Relaxed structures from a DFT study of Sn on Si's site at the 30° Shockley partial in Si (Fd-3m)

They can include metastable forms and reference structures, such as a clean host or a free molecule. Learned potentials proposed many of the starting structures, and made any amorphous part.

The defect in the dipole's cell (Si575Sn), relaxed in r2SCAN:
576
Lattice="20.5541 -18.8822 0.9265 19.5229 18.8822 -0.7957 0 0 15.3992" pbc="T T T"
Si 11.996 9.021 -0.318
Si 27.567 9.824 -0.265
Si 16.5 5.887 -0.151
Si 25.381 6.673 -0.177
Si 25.362 9.021 -0.185
Si 14.235 9.806 -0.201
Si 14.264 12.174 -0.178
Si 16.55 3.531 -0.086
Si 23.225 3.531 -0.074
Si 23.172 5.884 -0.126
Si 18.725 6.667 -0.124
Si 18.707 9.024 -0.138
Si 20.931 9.806 -0.134
Si 20.941 12.163 -0.104
Si 23.16 12.949 -0.131
Si 16.506 12.953 -0.113
Si 23.197 15.305 -0.064
Si 21.018 2.741 -0.049
Si 16.569 15.313 -0.038
Si 18.809 16.106 -0.014
Si 12.379 -0.413 0.139
Si 18.913 -0.399 0.079
Si 14.551 0.387 0.066
Si 21.117 0.387 0.058
Si 25.753 -2.742 0.248
Si 12.422 -2.78 0.265
Si 28.067 -6.698 0.402
Si 10.289 -6.036 0.435
Si 10.284 -3.728 0.436
Sn 30.343 -3.426 0.404
Si 30.325 -5.999 0.507
Si 8.049 -6.727 0.555
Si 5.88 -2.774 0.671
Si 5.953 -0.393 0.849
Si 32.774 -2.663 0.859
Si 3.789 0.408 0.942
Si 39.555 -0.408 1.069
Si 37.365 0.398 1.122
Si 4.064 2.762 1.163
Si 6.332 3.527 1.243
Si 32.862 -0.336 1.299
Si 6.376 5.89 1.319
Si 33.118 3.608 1.435
Si 33.134 5.947 1.48
Si 8.626 6.641 1.519
Si 28.701 6.718 1.608
Si 28.689 9.055 1.631
Si 10.884 9.811 1.593
Si 9.186 -0.626 1.716
Si 10.95 2.692 1.679
Si 30.909 2.869 1.653
Si 13.138 5.874 1.681
Si 26.504 5.9 1.735
Si 15.359 9.028 1.738
Si 24.253 9.8 1.75
Si 24.348 2.747 1.85
Si 13.174 3.512 1.761
Si 26.546 3.549 1.786
Si 19.842 5.881 1.81
Si 15.368 6.666 1.759
Si 22.059 6.664 1.799
Si 22.038 9.017 1.787
Si 17.591 9.809 1.785
Si 24.255 12.148 1.776
Si 17.61 12.168 1.816
Si 19.84 12.953 1.831
Si 24.475 0.393 1.937
Si 17.679 2.743 1.861
Si 19.896 3.526 1.866
Si 19.894 15.31 1.904
Si 22.118 16.107 1.885
Si 15.596 -0.402 2.04
Si 22.27 -0.4 1.974
Si 28.815 -0.348 1.962
Si 11.246 0.366 2.036
Si 17.8 0.391 2.001
Si 17.966 -16.114 2.097
Si 20.191 -15.319 2.079
Si 20.174 -3.536 2.11
Si 15.724 -2.755 2.126
Si 22.39 -2.752 2.115
Si 20.24 -12.962 2.151
Si 15.823 -12.157 2.205
Si 22.47 -12.179 2.167
Si 15.822 -9.808 2.229
Si 22.486 -9.82 2.196
Si 18.038 -9.026 2.192
Si 24.718 -9.042 2.243
Si 18.015 -6.674 2.178
Si 24.708 -6.678 2.221
Si 13.57 -5.907 2.242
Si 20.232 -5.89 2.168
Si 13.526 -3.554 2.191
Si 26.869 -3.525 2.235
Si 11.388 -9.065 2.348
Si 26.94 -5.891 2.301
Si 9.17 -2.885 2.327
Si 30.898 0.608 2.267
Si 29.2 -9.86 2.404
Si 11.376 -6.728 2.371
Si 29.048 -2.65 2.423
Si 31.462 -6.698 2.484
Si 6.943 -5.957 2.5
Si 6.963 -3.619 2.546
Si 33.706 -5.913 2.666
Si 7.257 0.364 2.697
Si 33.795 -3.548 2.774
Si 36.048 -2.774 2.839
Si 2.719 -0.407 2.861
Si 0.529 0.399 2.914
Si 36.302 -0.415 3.047
Si 34.147 0.407 3.149
Si 7.478 2.704 3.151
Si 34.208 2.781 3.316
Si 32.029 6.718 3.424
Si 9.748 3.429 3.536
Si 29.792 3.719 3.543
Si 9.754 5.819 3.478
Si 29.789 6.027 3.543
Si 12 9.011 3.543
Si 11.992 6.635 3.583
Si 27.582 9.81 3.584
Si 14.318 2.733 3.727
Si 27.645 2.792 3.721
Si 16.495 5.882 3.7
Si 23.181 5.884 3.721
Si 18.721 6.665 3.726
Si 25.392 6.677 3.669
Si 18.707 9.022 3.711
Si 25.368 9.026 3.663
Si 14.234 9.808 3.654
Si 20.931 9.807 3.715
Si 14.257 12.179 3.68
Si 20.947 12.164 3.744
Si 16.501 12.952 3.746
Si 23.169 12.951 3.717
Si 27.685 0.433 3.85
Si 21.025 2.742 3.799
Si 16.543 3.525 3.765
Si 23.233 3.53 3.773
Si 16.572 15.311 3.834
Si 23.219 15.309 3.781
Si 18.805 16.106 3.849
Si 18.954 -0.396 3.917
Si 25.52 -0.394 3.911
Si 14.438 0.384 3.947
Si 21.158 0.39 3.896
Si 21.277 -16.115 3.997
Si 16.891 -15.307 4.048
Si 23.519 -15.322 4.022
Si 19.053 -2.75 4.025
Si 12.226 -0.431 4.046
Si 16.921 -12.953 4.112
Si 23.576 -12.963 4.095
Si 19.14 -12.169 4.085
Si 19.146 -9.814 4.114
Si 21.369 -9.033 4.118
Si 21.349 -6.677 4.102
Si 16.902 -5.893 4.104
Si 23.573 -5.897 4.13
Si 16.846 -3.541 4.05
Si 23.504 -3.54 4.071
Si 12.415 -2.776 4.121
Si 25.716 -2.745 4.114
Si 25.818 -12.188 4.16
Si 12.509 -9.834 4.244
Si 25.843 -9.821 4.182
Si 14.714 -9.029 4.164
Si 14.693 -6.681 4.155
Si 28.084 -9.042 4.299
Si 28.091 -6.662 4.252
Si 10.245 -5.916 4.292
Si 30.329 -5.841 4.348
Si 10.225 -3.555 4.299
Si 30.342 -3.448 4.314
Si 8.046 -6.726 4.407
Si 5.921 -2.792 4.514
Si 6.134 -0.43 4.637
Si 32.635 -2.727 4.664
Si 3.927 0.392 4.746
Si 30.938 0.612 4.72
Si 32.993 -0.396 5.031
Si 39.501 -0.407 4.963
Si 37.31 0.398 5.029
Si 4.085 2.756 5.003
Si 6.347 3.519 5.077
Si 6.386 5.888 5.16
Si 33.134 3.619 5.259
Si 33.14 5.954 5.327
Si 30.933 2.866 5.372
Si 8.632 6.645 5.363
Si 10.877 9.84 5.429
Si 10.923 2.677 5.545
Si 13.13 5.86 5.537
Si 28.696 6.724 5.506
Si 28.688 9.06 5.504
Si 13.16 3.494 5.617
Si 26.534 3.562 5.643
Si 26.496 5.911 5.596
Si 15.362 6.658 5.61
Si 22.061 6.665 5.644
Si 15.358 9.021 5.588
Si 22.038 9.017 5.635
Si 17.592 9.803 5.635
Si 24.252 9.8 5.598
Si 24.251 12.147 5.629
Si 28.985 -0.353 5.688
Si 17.683 2.744 5.707
Si 24.341 2.749 5.709
Si 19.898 3.528 5.712
Si 19.844 5.882 5.656
Si 17.614 12.162 5.664
Si 19.845 12.951 5.679
Si 22.131 16.108 5.727
Si 15.631 -0.404 5.844
Si 17.825 0.392 5.821
Si 24.438 0.395 5.831
Si 19.906 15.308 5.751
Si 20.186 -15.317 5.937
Si 22.242 -0.4 5.854
Si 17.959 -16.114 5.958
Si 20.237 -12.96 6.004
Si 22.467 -12.173 6.02
Si 22.487 -9.814 6.047
Si 18.038 -9.025 6.044
Si 18.012 -6.674 6.033
Si 20.228 -5.891 6.021
Si 13.532 -3.558 6.039
Si 20.164 -3.537 5.966
Si 15.728 -2.757 5.966
Si 22.376 -2.753 5.974
Si 11.09 0.346 5.987
Si 15.827 -12.153 6.051
Si 15.823 -9.806 6.08
Si 24.721 -9.033 6.094
Si 24.713 -6.669 6.07
Si 13.576 -5.91 6.084
Si 26.948 -5.878 6.146
Si 26.913 -3.509 6.061
Si 29.151 -2.687 6.148
Si 11.388 -9.068 6.173
Si 11.379 -6.732 6.171
Si 29.203 -9.854 6.251
Si 31.447 -6.657 6.316
Si 9.146 -2.875 6.305
Si 6.938 -5.96 6.354
Si 6.946 -3.623 6.424
Si 33.692 -5.897 6.522
Si 33.734 -3.527 6.609
Si 35.999 -2.764 6.681
Si 2.783 -0.405 6.659
Si 0.591 0.399 6.726
Si 7.093 0.394 6.651
Si 36.158 -0.4 6.938
Si 9.142 -0.623 6.961
Si 33.949 0.422 7.048
Si 7.449 2.724 7.021
Si 34.16 2.785 7.168
Si 9.747 5.828 7.33
Si 32.03 6.719 7.273
Si 9.734 3.44 7.392
Si 29.85 3.549 7.377
Si 29.83 5.909 7.385
Si 11.986 6.647 7.428
Si 11.994 9.028 7.381
Si 27.567 9.826 7.434
Si 16.502 5.886 7.549
Si 25.377 6.682 7.522
Si 25.36 9.027 7.515
Si 14.234 9.81 7.499
Si 14.259 12.179 7.522
Si 27.847 0.425 7.626
Si 14.334 2.729 7.573
Si 27.658 2.772 7.553
Si 16.551 3.53 7.613
Si 23.221 3.534 7.624
Si 23.17 5.886 7.573
Si 18.726 6.666 7.576
Si 18.709 9.022 7.562
Si 20.932 9.805 7.566
Si 20.943 12.161 7.596
Si 23.162 12.949 7.569
Si 16.502 12.953 7.587
Si 23.203 15.305 7.635
Si 25.634 -0.393 7.726
Si 21.015 2.742 7.651
Si 16.562 15.313 7.662
Si 18.806 16.107 7.686
Si 21.292 -16.114 7.841
Si 12.38 -0.414 7.839
Si 18.909 -0.398 7.778
Si 14.552 0.384 7.765
Si 21.112 0.389 7.757
Si 16.864 -15.317 7.901
Si 23.532 -15.323 7.862
Si 23.583 -12.963 7.939
Si 19.132 -12.174 7.937
Si 16.833 -3.539 7.903
Si 23.525 -3.535 7.909
Si 19.037 -2.751 7.876
Si 25.751 -2.744 7.947
Si 16.91 -12.959 7.964
Si 25.825 -12.193 8.005
Si 19.146 -9.817 7.964
Si 25.846 -9.823 8.029
Si 14.707 -9.033 8.015
Si 21.37 -9.032 7.968
Si 14.681 -6.684 8.008
Si 21.353 -6.675 7.951
Si 16.891 -5.893 7.956
Si 23.579 -5.893 7.978
Si 12.422 -2.781 7.964
Si 12.493 -9.818 8.095
Si 28.085 -9.04 8.147
Si 28.088 -6.659 8.1
Si 10.289 -6.036 8.134
Si 10.285 -3.728 8.135
Si 30.329 -3.442 8.136
Si 30.324 -5.835 8.203
Si 8.049 -6.725 8.255
Si 5.884 -2.774 8.371
Si 32.6 -2.715 8.535
Si 5.955 -0.393 8.549
Si 3.792 0.41 8.642
Si 39.554 -0.408 8.769
Si 37.363 0.397 8.824
Si 4.067 2.765 8.863
Si 6.334 3.53 8.943
Si 32.822 -0.373 8.985
Si 6.378 5.894 9.018
Si 33.115 3.61 9.134
Si 33.134 5.949 9.179
Si 8.627 6.646 9.217
Si 30.906 2.879 9.348
Si 28.699 6.721 9.306
Si 28.688 9.058 9.33
Si 10.877 9.838 9.278
Si 9.187 -0.626 9.416
Si 10.951 2.691 9.378
Si 13.14 5.87 9.375
Si 26.501 5.908 9.432
Si 15.359 9.029 9.436
Si 24.345 2.749 9.547
Si 13.176 3.509 9.458
Si 26.54 3.558 9.477
Si 19.842 5.881 9.51
Si 15.368 6.666 9.457
Si 22.059 6.665 9.5
Si 22.038 9.017 9.488
Si 17.592 9.808 9.483
Si 24.253 9.802 9.451
Si 24.256 12.149 9.476
Si 17.61 12.167 9.513
Si 19.84 12.952 9.529
Si 28.827 -0.371 9.634
Si 24.469 0.395 9.629
Si 17.679 2.743 9.562
Si 19.895 3.527 9.566
Si 19.899 15.309 9.597
Si 22.122 16.107 9.581
Si 15.596 -0.403 9.741
Si 22.265 -0.399 9.67
Si 11.247 0.365 9.735
Si 17.799 0.391 9.702
Si 17.966 -16.115 9.797
Si 20.191 -15.319 9.779
Si 20.166 -3.536 9.806
Si 15.722 -2.756 9.828
Si 22.379 -2.752 9.807
Si 20.24 -12.962 9.85
Si 15.822 -12.157 9.904
Si 22.47 -12.178 9.867
Si 15.822 -9.809 9.929
Si 22.486 -9.819 9.895
Si 18.037 -9.027 9.891
Si 24.719 -9.04 9.942
Si 18.014 -6.674 9.878
Si 24.707 -6.678 9.919
Si 13.57 -5.907 9.942
Si 20.23 -5.891 9.867
Si 13.525 -3.554 9.892
Si 26.896 -3.525 9.911
Si 11.387 -9.063 10.048
Si 26.938 -5.889 9.997
Si 9.172 -2.885 10.027
Si 29.124 -2.702 9.975
Si 30.889 0.62 9.957
Si 29.202 -9.853 10.1
Si 11.375 -6.727 10.071
Si 31.451 -6.659 10.164
Si 6.944 -5.957 10.2
Si 6.964 -3.619 10.247
Si 33.7 -5.903 10.365
Si 33.745 -3.538 10.446
Si 7.258 0.364 10.397
Si 36.016 -2.772 10.52
Si 2.72 -0.407 10.559
Si 0.53 0.399 10.612
Si 36.289 -0.417 10.742
Si 34.123 0.383 10.836
Si 7.478 2.704 10.85
Si 34.198 2.765 11.009
Si 32.028 6.719 11.123
Si 9.748 3.429 11.234
Si 29.79 3.722 11.239
Si 9.754 5.82 11.175
Si 29.787 6.03 11.242
Si 12.001 9.009 11.221
Si 11.993 6.634 11.271
Si 14.233 9.812 11.35
Si 27.582 9.81 11.284
Si 14.318 2.733 11.427
Si 27.643 2.792 11.399
Si 16.495 5.883 11.399
Si 23.182 5.884 11.421
Si 18.72 6.665 11.427
Si 25.392 6.677 11.37
Si 18.707 9.023 11.411
Si 25.368 9.026 11.365
Si 20.931 9.807 11.415
Si 14.254 12.184 11.378
Si 20.947 12.165 11.443
Si 16.5 12.953 11.441
Si 23.169 12.951 11.417
Si 27.674 0.433 11.509
Si 21.025 2.742 11.499
Si 16.543 3.525 11.466
Si 23.233 3.53 11.472
Si 16.572 15.313 11.508
Si 23.219 15.309 11.48
Si 18.806 16.106 11.534
Si 18.954 -0.396 11.617
Si 25.512 -0.393 11.602
Si 14.438 0.384 11.647
Si 21.157 0.389 11.595
Si 21.278 -16.115 11.696
Si 16.883 -15.314 11.745
Si 23.519 -15.322 11.721
Si 19.053 -2.75 11.725
Si 12.226 -0.431 11.746
Si 16.917 -12.958 11.811
Si 23.576 -12.963 11.795
Si 19.137 -12.173 11.784
Si 19.144 -9.816 11.813
Si 21.367 -9.035 11.816
Si 21.347 -6.678 11.801
Si 16.902 -5.893 11.804
Si 23.572 -5.899 11.828
Si 16.846 -3.541 11.751
Si 23.501 -3.543 11.751
Si 12.415 -2.776 11.822
Si 25.711 -2.745 11.782
Si 25.818 -12.189 11.86
Si 12.509 -9.833 11.943
Si 25.843 -9.821 11.881
Si 14.714 -9.029 11.864
Si 14.693 -6.68 11.855
Si 28.09 -6.662 11.947
Si 30.34 -3.45 11.944
Si 28.084 -9.043 11.998
Si 10.245 -5.916 11.993
Si 10.225 -3.555 12
Si 8.046 -6.726 12.107
Si 30.328 -5.842 12.05
Si 5.921 -2.793 12.213
Si 6.134 -0.431 12.336
Si 32.626 -2.73 12.369
Si 3.926 0.39 12.445
Si 30.931 0.62 12.409
Si 32.979 -0.399 12.734
Si 39.497 -0.408 12.656
Si 37.305 0.397 12.723
Si 4.084 2.754 12.702
Si 6.347 3.517 12.776
Si 6.385 5.884 12.858
Si 33.132 3.618 12.953
Si 33.14 5.954 13.023
Si 30.931 2.87 13.07
Si 8.631 6.641 13.061
Si 10.887 9.813 13.114
Si 10.922 2.678 13.244
Si 13.128 5.864 13.232
Si 28.697 6.722 13.207
Si 28.688 9.058 13.205
Si 13.159 3.497 13.315
Si 26.54 3.55 13.337
Si 26.499 5.902 13.294
Si 15.361 6.659 13.308
Si 22.061 6.664 13.345
Si 15.357 9.022 13.285
Si 22.037 9.016 13.336
Si 17.59 9.805 13.333
Si 24.252 9.798 13.299
Si 24.25 12.146 13.33
Si 28.952 -0.31 13.352
Si 17.684 2.744 13.407
Si 24.343 2.748 13.407
Si 19.899 3.527 13.413
Si 19.844 5.882 13.357
Si 17.614 12.164 13.361
Si 19.844 12.952 13.376
Si 19.901 15.309 13.444
Si 22.127 16.107 13.424
Si 15.631 -0.402 13.545
Si 17.826 0.392 13.522
Si 24.439 0.394 13.528
Si 20.184 -15.319 13.635
Si 22.244 -0.401 13.552
Si 17.956 -16.115 13.655
Si 20.235 -12.961 13.703
Si 15.827 -12.154 13.749
Si 22.465 -12.175 13.719
Si 22.485 -9.816 13.745
Si 18.039 -9.026 13.743
Si 18.013 -6.673 13.732
Si 20.23 -5.891 13.72
Si 13.533 -3.558 13.74
Si 20.171 -3.537 13.663
Si 26.868 -3.513 13.732
Si 15.729 -2.756 13.668
Si 22.386 -2.754 13.667
Si 29.057 -2.633 13.682
Si 11.089 0.346 13.686
Si 15.824 -9.806 13.779
Si 24.718 -9.037 13.793
Si 24.712 -6.673 13.769
Si 13.576 -5.91 13.784
Si 26.947 -5.884 13.842
Si 29.202 -9.86 13.948
Si 11.388 -9.068 13.873
Si 11.379 -6.732 13.872
Si 31.46 -6.697 13.999
Si 9.144 -2.875 14.005
Si 6.937 -5.96 14.054
Si 6.945 -3.623 14.125
Si 33.695 -5.898 14.226
Si 33.777 -3.524 14.295
Si 36.03 -2.765 14.363
Si 2.78 -0.406 14.357
Si 0.587 0.396 14.422
Si 7.092 0.393 14.351
Si 36.16 -0.399 14.633
Si 9.142 -0.623 14.661
Si 33.955 0.434 14.739
Si 7.448 2.722 14.721
Si 34.163 2.793 14.863
Si 9.746 5.827 15.03
Si 32.031 6.716 14.972
Si 9.733 3.439 15.091
Si 29.852 3.543 15.08
Si 29.832 5.904 15.086
Si 11.986 6.643 15.128
Si 27.843 0.421 15.331
Si 14.332 2.733 15.273
Si 27.659 2.767 15.256
Si 25.63 -0.392 15.427
Si 21.288 -16.118 15.539
Si 16.866 -15.314 15.599
Si 23.528 -15.329 15.561
Si 23.576 -12.971 15.638
Si 19.133 -12.173 15.636
Si 16.838 -3.539 15.602
Si 23.528 -3.535 15.611
Si 19.045 -2.751 15.576
Si 16.911 -12.957 15.663
Si 25.817 -12.206 15.704
Si 19.146 -9.816 15.663
Si 25.833 -9.842 15.728
Si 14.708 -9.034 15.714
Si 21.37 -9.032 15.668
Si 14.682 -6.684 15.707
Si 21.355 -6.675 15.651
Si 16.893 -5.892 15.655
Si 23.581 -5.893 15.678
Si 12.494 -9.82 15.794
Si 28.068 -9.069 15.847
